Relaxed structures: I4/mmm In(110) on P4/mbm Hf3Si2(110)

12 cells of In(110) on 4 of Hf3Si2(110), with [001] along [1-10]; the film is strained by +4.7% and +3.9% in the plane and −6.4% along its normal. The learned potential PET-MAD placed the film on the substrate, for up to three pairs of terminations. DFT then relaxed up to 6 Å on each side of the interface, with the rest of the substrate held and the rest of the film rigid, and the same atoms of each slab alone.

The interface (Hf72In60Si48), relaxed in r2SCAN+rVV10:
180
Lattice="0 9.8803 0 -14.5775 0 0 0 0 38.4" pbc="T T F"
Si -10.933 2.47 6.945
Si -7.289 2.47 6.945
Si -3.644 2.47 6.945
Si 0 2.47 6.945
Hf -12.757 0.759 8.043
Hf -9.113 0.759 8.043
Hf -5.468 0.759 8.043
Hf -1.824 0.759 8.043
Hf -12.758 4.182 8.041
Hf -9.114 4.182 8.041
Hf -5.469 4.182 8.041
Hf -1.825 4.182 8.041
Si -10.935 6.208 8.091
Si -7.291 6.208 8.091
Si -3.646 6.208 8.091
Si -0.002 6.208 8.091
Si -10.933 8.614 8.088
Si -7.288 8.614 8.088
Si -3.644 8.614 8.088
Si 0 8.614 8.088
Si -10.935 2.47 9.299
Si -7.291 2.47 9.299
Si -3.646 2.47 9.299
Si -0.002 2.47 9.299
Hf -12.755 7.413 9.745
Hf -9.111 7.413 9.745
Hf -5.467 7.413 9.745
Hf -1.822 7.413 9.745
Hf -10.935 0.004 10.532
Hf -7.291 0.004 10.532
Hf -3.646 0.004 10.532
Hf -0.002 0.004 10.532
Hf -10.936 4.935 10.53
Hf -7.291 4.935 10.53
Hf -3.647 4.935 10.53
Hf -0.003 4.935 10.53
Hf -12.757 2.472 11.276
Hf -9.112 2.472 11.276
Hf -5.468 2.472 11.276
Hf -1.823 2.472 11.276
Si -10.932 7.411 11.774
Si -7.288 7.411 11.774
Si -3.643 7.411 11.774
Si 0.001 7.411 11.774
Si -10.933 1.248 12.985
Si -7.289 1.248 12.985
Si -3.644 1.248 12.985
Si 0 1.248 12.985
Si -10.933 3.692 12.985
Si -7.289 3.692 12.985
Si -3.644 3.692 12.985
Si 0 3.692 12.985
Hf -12.755 5.699 12.985
Hf -9.111 5.699 12.985
Hf -5.467 5.699 12.985
Hf -1.822 5.699 12.985
Hf -12.755 9.122 12.985
Hf -9.111 9.122 12.985
Hf -5.467 9.122 12.985
Hf -1.822 9.122 12.985
Si -10.933 7.41 14.207
Si -7.289 7.41 14.207
Si -3.644 7.41 14.207
Si 0 7.41 14.207
Hf -12.755 2.47 14.697
Hf -9.111 2.47 14.697
Hf -5.467 2.47 14.697
Hf -1.822 2.47 14.697
Hf -10.933 0 15.455
Hf -7.289 0 15.455
Hf -3.644 0 15.455
Hf 0 0 15.455
Hf -10.933 4.94 15.455
Hf -7.289 4.94 15.455
Hf -3.644 4.94 15.455
Hf 0 4.94 15.455
Hf -12.75 7.412 16.233
Hf -9.112 7.401 16.237
Hf -5.47 7.411 16.226
Hf -1.821 7.418 16.217
Si -14.573 2.465 16.684
Si -10.928 2.473 16.709
Si -7.292 2.475 16.706
Si -3.65 2.466 16.684
Hf -1.829 0.748 17.931
Hf -12.745 0.756 17.94
Hf -9.104 0.763 17.946
Hf -5.476 0.75 17.925
Hf -12.753 4.175 17.938
Hf -5.463 4.187 17.923
Hf -1.828 4.182 17.905
Si -14.567 6.19 17.934
Si -3.65 6.191 17.932
Si -14.562 8.639 17.949
Si -3.663 8.637 17.94
Hf -9.105 4.188 17.974
Si -10.949 6.177 17.98
Si -7.268 6.182 17.966
Si -10.937 8.626 17.967
Si -7.285 8.626 17.958
Si -14.568 2.465 19.102
Si -3.686 2.47 19.105
Si -10.941 2.469 19.165
Si -7.239 2.473 19.16
Hf -1.826 7.423 19.547
Hf -9.107 7.385 19.603
Hf -12.777 7.412 19.679
Hf -5.44 7.418 19.655
Hf -10.868 0.04 20.391
Hf -7.331 0.041 20.382
Hf -3.62 0.03 20.395
Hf -0.085 0.029 20.405
Hf -10.979 4.878 20.442
Hf -7.192 4.896 20.419
Hf -3.548 4.91 20.366
Hf -0.093 4.904 20.351
Hf -1.851 2.438 20.947
Hf -12.821 2.445 21.078
Hf -9.067 2.521 21.068
Hf -5.394 2.454 21.152
In -10.807 7.395 22.143
In -7.319 7.419 22.127
In -0.344 7.427 22.162
In -3.407 7.471 22.175
In -13.02 5.201 22.727
In -12.698 9.522 22.658
In -5.648 9.668 22.744
In -5.218 5.141 22.76
In -9.131 0.126 22.885
In -1.731 4.542 22.947
In -8.991 5.129 22.851
In -3.195 1.247 23.343
In -0.282 1.487 23.346
In -10.938 2.974 23.425
In -7.275 2.651 23.722
In -2.227 6.449 24.918
In -11.271 5.914 24.989
In -14.128 8.303 25.046
In -4.354 3.314 25.096
In -6.84 5.857 25.11
In -9.044 8.269 25.14
In -4.358 8.611 25.084
In -11.582 0.802 25.237
In -14.013 3.566 25.193
In -14.003 0.925 27.158
In -9.144 0.925 27.158
In -4.285 0.925 27.158
In -11.573 3.395 27.158
In -6.714 3.395 27.158
In -1.855 3.395 27.158
In -14.003 5.865 27.158
In -9.144 5.865 27.158
In -4.285 5.865 27.158
In -11.573 8.335 27.158
In -6.714 8.335 27.158
In -1.855 8.335 27.158
In -11.572 0.919 29.343
In -6.713 0.919 29.343
In -1.854 0.919 29.343
In -14.002 3.389 29.343
In -9.143 3.389 29.343
In -4.284 3.389 29.343
In -11.572 5.859 29.343
In -6.713 5.859 29.343
In -1.854 5.859 29.343
In -14.002 8.33 29.343
In -9.143 8.33 29.343
In -4.284 8.33 29.343
In -14.002 0.923 31.529
In -9.143 0.923 31.529
In -4.283 0.923 31.529
In -11.572 3.393 31.529
In -6.713 3.393 31.529
In -1.854 3.393 31.529
In -14.002 5.864 31.529
In -9.143 5.864 31.529
In -4.283 5.864 31.529
In -11.572 8.334 31.529
In -6.713 8.334 31.529
In -1.854 8.334 31.529

The strained slab of I4/mmm In(110) alone (In60), relaxed in r2SCAN+rVV10:
60
Lattice="0 9.8803 0 -14.5775 0 0 0 0 22.4" pbc="T T F"
In -10.021 0.916 6.576
In -13.569 0.536 6.693
In -13.885 5.95 6.728
In -8.783 6.65 6.742
In -5.752 6.783 6.677
In -1.231 8.386 6.658
In -4.052 9.351 6.718
In -12.304 3.288 6.803
In -11.545 7.995 6.823
In -1.436 3.406 7.056
In -7.174 9.516 7.071
In -9.591 3.97 7.997
In -4.127 4.788 8.402
In -4.603 1.849 8.544
In -7.697 1.92 8.952
In -1.624 0.809 9.073
In -1.498 6.102 9.074
In -11.573 0.935 9.337
In -7.013 5.693 9.313
In -11.619 5.896 9.254
In -13.857 8.37 9.254
In -9.162 8.4 9.325
In -13.974 3.405 9.417
In -4.329 8.217 9.47
In -14.009 0.894 11.401
In -9.15 0.894 11.401
In -4.291 0.894 11.401
In -11.58 3.364 11.401
In -6.721 3.364 11.401
In -1.861 3.364 11.401
In -14.009 5.834 11.401
In -9.15 5.834 11.401
In -4.291 5.834 11.401
In -11.58 8.304 11.401
In -6.721 8.304 11.401
In -1.861 8.304 11.401
In -11.579 0.888 13.586
In -6.72 0.888 13.586
In -1.86 0.888 13.586
In -14.008 3.358 13.586
In -9.149 3.358 13.586
In -4.29 3.358 13.586
In -11.579 5.828 13.586
In -6.72 5.828 13.586
In -1.86 5.828 13.586
In -14.008 8.299 13.586
In -9.149 8.299 13.586
In -4.29 8.299 13.586
In -14.008 0.892 15.771
In -9.149 0.892 15.771
In -4.29 0.892 15.771
In -11.579 3.362 15.771
In -6.719 3.362 15.771
In -1.86 3.362 15.771
In -14.008 5.833 15.771
In -9.149 5.833 15.771
In -4.29 5.833 15.771
In -11.579 8.303 15.771
In -6.719 8.303 15.771
In -1.86 8.303 15.771

The interface (Hf72In60Si48), relaxed in r2SCAN+rVV10:
180
Lattice="0 9.8803 0 -14.5775 0 0 0 0 38.4" pbc="T T F"
Si -10.936 6.186 7.29
Si -7.292 6.186 7.29
Si -3.647 6.186 7.29
Si -0.003 6.186 7.29
Si -10.935 8.633 7.288
Si -7.291 8.633 7.288
Si -3.646 8.633 7.288
Si -0.002 8.633 7.288
Hf -12.759 0.688 7.443
Hf -9.115 0.688 7.443
Hf -5.47 0.688 7.443
Hf -1.826 0.688 7.443
Hf -12.757 4.252 7.44
Hf -9.113 4.252 7.44
Hf -5.469 4.252 7.44
Hf -1.824 4.252 7.44
Si -10.935 2.47 8.418
Si -7.291 2.47 8.418
Si -3.646 2.47 8.418
Si -0.002 2.47 8.418
Hf -12.756 7.409 8.949
Hf -9.112 7.409 8.949
Hf -5.467 7.409 8.949
Hf -1.823 7.409 8.949
Hf -10.935 0.009 9.772
Hf -7.291 0.009 9.772
Hf -3.647 0.009 9.772
Hf -0.002 0.009 9.772
Hf -10.936 4.93 9.771
Hf -7.292 4.93 9.771
Hf -3.647 4.93 9.771
Hf -0.003 4.93 9.771
Hf -12.756 2.471 10.501
Hf -9.112 2.471 10.501
Hf -5.468 2.471 10.501
Hf -1.823 2.471 10.501
Si -10.932 7.41 11
Si -7.288 7.41 11
Si -3.643 7.41 11
Si 0.001 7.41 11
Si -10.933 1.248 12.225
Si -7.289 1.248 12.225
Si -3.644 1.248 12.225
Si 0 1.248 12.225
Si -10.933 3.692 12.225
Si -7.289 3.692 12.225
Si -3.644 3.692 12.225
Si 0 3.692 12.225
Hf -12.755 5.699 12.225
Hf -9.111 5.699 12.225
Hf -5.467 5.699 12.225
Hf -1.822 5.699 12.225
Hf -12.755 9.122 12.225
Hf -9.111 9.122 12.225
Hf -5.467 9.122 12.225
Hf -1.822 9.122 12.225
Si -10.933 7.41 13.447
Si -7.289 7.41 13.447
Si -3.644 7.41 13.447
Si 0 7.41 13.447
Hf -12.755 2.47 13.936
Hf -9.111 2.47 13.936
Hf -5.467 2.47 13.936
Hf -1.822 2.47 13.936
Hf -10.933 0 14.695
Hf -7.289 0 14.695
Hf -3.644 0 14.695
Hf 0 0 14.695
Hf -10.933 4.94 14.695
Hf -7.289 4.94 14.695
Hf -3.644 4.94 14.695
Hf 0 4.94 14.695
Hf -12.755 7.411 15.454
Hf -9.111 7.404 15.456
Hf -5.466 7.411 15.454
Hf -1.822 7.417 15.456
Si -14.576 2.464 15.94
Si -10.935 2.475 15.94
Si -7.287 2.476 15.94
Si -3.646 2.465 15.941
Hf -1.822 0.741 17.191
Hf -12.749 0.758 17.19
Hf -9.111 0.752 17.164
Hf -5.471 0.759 17.19
Hf -12.761 4.181 17.189
Hf -9.111 4.199 17.19
Hf -5.46 4.181 17.189
Hf -1.822 4.189 17.165
Si -14.574 6.186 17.177
Si -10.947 6.174 17.181
Si -7.274 6.174 17.181
Si -3.647 6.185 17.179
Si -14.564 8.647 17.182
Si -10.936 8.636 17.18
Si -7.285 8.635 17.179
Si -3.657 8.647 17.182
Si -10.921 2.473 18.374
Si -7.301 2.474 18.372
Si -3.629 2.467 18.376
Si -0.013 2.466 18.374
Hf -9.11 7.389 18.825
Hf -1.821 7.43 18.824
Hf -12.755 7.41 18.868
Hf -5.465 7.411 18.868
Hf -14.547 0.011 19.683
Hf -10.821 0.024 19.658
Hf -7.398 0.024 19.653
Hf -3.674 0.013 19.683
Hf -10.968 4.927 19.68
Hf -7.253 4.929 19.68
Hf -3.537 4.916 19.656
Hf -0.103 4.917 19.65
Hf -1.819 2.381 20.304
Hf -12.757 2.469 20.253
Hf -5.468 2.47 20.251
Hf -9.109 2.567 20.296
Si -10.884 7.422 20.857
Si -7.335 7.427 20.856
Si -3.594 7.4 20.857
Si -0.049 7.395 20.856
In -12.906 5.526 21.951
In -5.315 5.541 21.95
In -9.112 5.66 22.032
In -1.825 9.169 22.048
In -12.601 9.282 21.95
In -5.622 9.303 21.951
In -9.097 0.294 22.305
In -1.803 4.706 22.287
In -14.462 1.933 22.596
In -3.756 1.975 22.589
In -11.031 3 22.584
In -7.187 3.027 22.589
In -1.871 6.787 24.323
In -9.158 8.031 24.267
In -6.655 6.226 24.532
In -13.995 8.7 24.529
In -11.663 6.225 24.565
In -4.324 8.703 24.561
In -14.062 3.963 24.743
In -6.772 1.047 24.753
In -11.572 1.065 24.758
In -1.855 1.17 24.782
In -9.142 3.871 24.782
In -4.281 3.95 24.753
In -14.023 1.28 26.815
In -9.163 1.28 26.815
In -4.304 1.28 26.815
In -11.593 3.751 26.815
In -6.734 3.751 26.815
In -1.875 3.751 26.815
In -14.023 6.221 26.815
In -9.163 6.221 26.815
In -4.304 6.221 26.815
In -11.593 8.691 26.815
In -6.734 8.691 26.815
In -1.875 8.691 26.815
In -11.592 1.275 28.999
In -6.733 1.275 28.999
In -1.873 1.275 28.999
In -14.021 3.745 28.999
In -9.162 3.745 28.999
In -4.303 3.745 28.999
In -11.592 6.215 28.999
In -6.733 6.215 28.999
In -1.873 6.215 28.999
In -14.021 8.685 28.999
In -9.162 8.685 28.999
In -4.303 8.685 28.999
In -14.021 1.279 31.185
In -9.162 1.279 31.185
In -4.303 1.279 31.185
In -11.592 3.749 31.185
In -6.732 3.749 31.185
In -1.873 3.749 31.185
In -14.021 6.219 31.185
In -9.162 6.219 31.185
In -4.303 6.219 31.185
In -11.592 8.69 31.185
In -6.732 8.69 31.185
In -1.873 8.69 31.185

The interface (Hf72In60Si48), relaxed in r2SCAN+rVV10:
180
Lattice="0 9.8803 0 -14.5775 0 0 0 0 38.4" pbc="T T F"
Hf -12.757 2.475 6.999
Hf -9.112 2.475 6.999
Hf -5.468 2.475 6.999
Hf -1.824 2.475 6.999
Hf -10.933 0.01 7.59
Hf -7.288 0.01 7.59
Hf -3.644 0.01 7.59
Hf 0 0.01 7.59
Hf -10.934 4.935 7.592
Hf -7.29 4.935 7.592
Hf -3.646 4.935 7.592
Hf -0.001 4.935 7.592
Hf -12.756 7.411 8.436
Hf -9.112 7.411 8.436
Hf -5.467 7.411 8.436
Hf -1.823 7.411 8.436
Si -10.934 2.471 8.884
Si -7.29 2.471 8.884
Si -3.645 2.471 8.884
Si -0.001 2.471 8.884
Hf -12.755 0.754 10.066
Hf -9.111 0.754 10.066
Hf -5.466 0.754 10.066
Hf -1.822 0.754 10.066
Hf -12.755 4.19 10.067
Hf -9.111 4.19 10.067
Hf -5.466 4.19 10.067
Hf -1.822 4.19 10.067
Si -10.932 6.179 10.062
Si -7.288 6.179 10.062
Si -3.643 6.179 10.062
Si 0.001 6.179 10.062
Si -10.932 8.644 10.06
Si -7.288 8.644 10.06
Si -3.644 8.644 10.06
Si 0.001 8.644 10.06
Si -10.932 2.47 11.298
Si -7.288 2.47 11.298
Si -3.643 2.47 11.298
Si 0.001 2.47 11.298
Hf -12.755 7.412 11.767
Hf -9.11 7.412 11.767
Hf -5.466 7.412 11.767
Hf -1.821 7.412 11.767
Hf -10.933 0 12.528
Hf -7.289 0 12.528
Hf -3.644 0 12.528
Hf 0 0 12.528
Hf -10.933 4.94 12.528
Hf -7.289 4.94 12.528
Hf -3.644 4.94 12.528
Hf 0 4.94 12.528
Hf -12.755 2.47 13.287
Hf -9.111 2.47 13.287
Hf -5.467 2.47 13.287
Hf -1.822 2.47 13.287
Si -10.933 7.41 13.776
Si -7.289 7.41 13.776
Si -3.644 7.41 13.776
Si 0 7.41 13.776
Si -10.933 1.248 14.998
Si -7.289 1.248 14.998
Si -3.644 1.248 14.998
Si 0 1.248 14.998
Si -10.933 3.692 14.998
Si -7.289 3.692 14.998
Si -3.644 3.692 14.998
Si 0 3.692 14.998
Hf -12.755 5.699 14.998
Hf -9.111 5.699 14.998
Hf -5.467 5.699 14.998
Hf -1.822 5.699 14.998
Hf -12.755 9.122 14.998
Hf -9.111 9.122 14.998
Hf -5.467 9.122 14.998
Hf -1.822 9.122 14.998
Si -10.928 7.409 16.214
Si -7.294 7.408 16.213
Si -3.64 7.412 16.213
Si -0.006 7.41 16.213
Hf -12.757 2.47 16.719
Hf -9.11 2.472 16.721
Hf -5.466 2.47 16.729
Hf -1.824 2.469 16.719
Hf -3.635 0.005 17.449
Hf -0.013 0.002 17.448
Hf -10.926 4.936 17.447
Hf -7.293 4.934 17.452
Hf -3.637 4.941 17.465
Hf -0.014 4.942 17.459
Hf -10.923 9.877 17.459
Hf -7.298 9.879 17.463
Hf -12.758 7.41 18.218
Hf -9.111 7.406 18.245
Hf -5.465 7.409 18.218
Hf -1.823 7.41 18.242
Si -10.926 2.463 18.696
Si -7.303 2.465 18.716
Si -3.627 2.476 18.715
Si -0.013 2.474 18.698
Si -10.989 6.185 19.843
Si -7.238 6.187 19.841
Si -3.691 8.629 19.838
Hf -9.119 0.743 19.935
Hf -1.819 0.747 19.886
Hf -12.77 0.785 19.904
Hf -5.454 0.789 19.92
Hf -12.751 4.15 19.905
Hf -9.12 4.189 19.883
Hf -5.471 4.152 19.936
Hf -1.816 4.196 19.941
Si -14.517 6.205 19.865
Si -3.703 6.205 19.88
Si -14.534 8.629 19.851
Si -10.997 8.615 19.862
Si -7.225 8.613 19.867
Si -10.975 2.413 21.088
Si -7.263 2.395 21.121
Si -14.544 2.519 21.092
Si -3.672 2.535 21.121
In -9.112 7.432 21.708
In -1.822 7.366 21.747
In -3.552 0.097 22.425
In -10.94 4.83 22.439
In -7.439 4.809 22.427
In -0.021 0.114 22.47
In -13.963 5.313 22.486
In -4.461 5.571 22.536
In -6.566 9.391 22.474
In -11.594 9.46 22.469
In -9.152 1.519 23.044
In -1.833 3.376 23.046
In -11.271 7.016 24.433
In -14.272 7.785 24.465
In -8.669 8.589 24.61
In -2.26 6.106 24.676
In -1.817 0.962 24.906
In -6.69 1.38 24.931
In -4.335 3.445 24.858
In -9.322 3.855 24.903
In -4.461 8.485 24.857
In -13.964 3.647 25.05
In -6.701 6.035 24.997
In -11.649 1.146 25.07
In -14.033 1.159 27.047
In -9.174 1.159 27.047
In -4.315 1.159 27.047
In -11.604 3.629 27.047
In -6.744 3.629 27.047
In -1.885 3.629 27.047
In -14.033 6.099 27.047
In -9.174 6.099 27.047
In -4.315 6.099 27.047
In -11.604 8.569 27.047
In -6.744 8.569 27.047
In -1.885 8.569 27.047
In -11.602 1.154 29.232
In -6.743 1.154 29.232
In -1.884 1.154 29.232
In -14.032 3.624 29.232
In -9.173 3.624 29.232
In -4.314 3.624 29.232
In -11.602 6.094 29.232
In -6.743 6.094 29.232
In -1.884 6.094 29.232
In -14.032 8.564 29.232
In -9.173 8.564 29.232
In -4.314 8.564 29.232
In -14.032 1.158 31.417
In -9.173 1.158 31.417
In -4.314 1.158 31.417
In -11.602 3.628 31.417
In -6.743 3.628 31.417
In -1.884 3.628 31.417
In -14.032 6.098 31.417
In -9.173 6.098 31.417
In -4.314 6.098 31.417
In -11.602 8.568 31.417
In -6.743 8.568 31.417
In -1.884 8.568 31.417
